Relaxed structures from a DFT study of the aqueous cleavage of the Si-O bond of Si(CH3)(OH)2-OSi(OH)3 (a cluster model of a low-k organosilicate) by water; 3 further explicit waters

They can include metastable forms and fragments. Learned potentials proposed many of the starting structures.

The reactants' complex (1 C, 16 H, 10 O and 2 Si atoms, singlet), relaxed in B3LYP-D4 in a continuum of water:
29
pbc="F F F"
C 0.104 -0.791 3.352
Si -0.067 -0.631 1.528
O -1.382 0.287 1.115
O -0.262 -2.12 0.874
O 1.264 0.103 0.894
Si 2 0.679 -0.441
O 3.234 1.664 -0.02
O 0.937 1.556 -1.325
O 2.585 -0.535 -1.356
O 0.497 -2.239 -1.75
O -0.884 2.842 0.25
O -0.872 -0.168 -2.767
O -3.002 -0.341 -1.014
H -0.781 -1.286 3.783
H 0.994 -1.385 3.614
H 0.201 0.203 3.818
H -1.243 1.241 0.903
H -0.051 -2.243 -0.085
H 3.951 1.31 0.528
H 0.294 2.116 -0.824
H 1.948 -1.263 -1.566
H 0.504 -3.053 -2.277
H -0.067 -1.58 -2.242
H -1.635 3.286 -0.177
H -0.523 3.491 0.876
H -1.673 -0.199 -2.19
H -0.291 0.503 -2.352
H -3.308 -1.258 -0.952
H -2.473 -0.191 -0.195

The products' complex (1 C, 16 H, 10 O and 2 Si atoms, singlet), relaxed in B3LYP-D4 in a continuum of water:
29
pbc="F F F"
C -0.162 2.782 2.713
Si 0.128 1.388 1.547
O -1.277 0.877 0.858
O 1.172 1.895 0.387
O 0.905 0.406 -1.874
Si -0.587 0.404 -2.557
O -1.487 1.562 -1.837
O -0.557 0.863 -4.127
O -1.244 -1.09 -2.463
O 2.11 -1.864 -1.268
O -1.649 -1.706 0.154
O 0.73 0.043 2.33
O 0.789 -2.392 1.074
H -0.638 3.629 2.193
H -0.817 2.47 3.542
H 0.79 3.136 3.14
H -1.459 -0.088 0.708
H 1.175 1.384 -0.46
H -1.542 1.481 -0.858
H -0.055 0.327 -4.758
H -1.43 -1.428 -1.551
H 1.674 -2.143 -0.426
H 1.918 -2.573 -1.901
H -2.411 -2.215 0.471
H -0.84 -2.145 0.52
H 1.537 0.157 2.857
H 1.36 -0.471 -1.692
H 1.021 -3.123 1.667
H 0.846 -1.566 1.613

An intermediate (1 C, 16 H, 10 O and 2 Si atoms, singlet), relaxed in B3LYP-D4 in a continuum of water:
29
pbc="F F F"
C 0.303 1.795 1.994
Si -1.044 1.087 0.892
O -2.106 2.514 0.958
O -2.231 0.08 1.588
O -0.043 -0.408 0.56
Si -0.234 -1.999 0.558
O -0.495 -2.411 -1.034
O 1.061 -2.843 1.11
O -1.475 -2.469 1.515
O -1.021 1.315 -0.816
O 2.101 0.151 -2.887
O 2.502 0.213 -0.233
O -0.393 -0.311 -2.597
H 1.073 2.271 1.362
H -0.075 2.569 2.68
H 0.806 1.014 2.583
H -2.173 2.906 1.839
H -3.048 0.554 1.798
H -0.575 -3.34 -1.297
H 1.857 -2.88 0.56
H -2.026 -1.672 1.715
H -1.522 2.095 -1.099
H -0.668 0.398 -1.864
H 2.6 -0.59 -3.265
H 2.355 0.186 -1.923
H 2.733 1.084 0.123
H 1.582 0.04 0.09
H 0.611 -0.153 -2.782
H -0.455 -1.196 -2.127
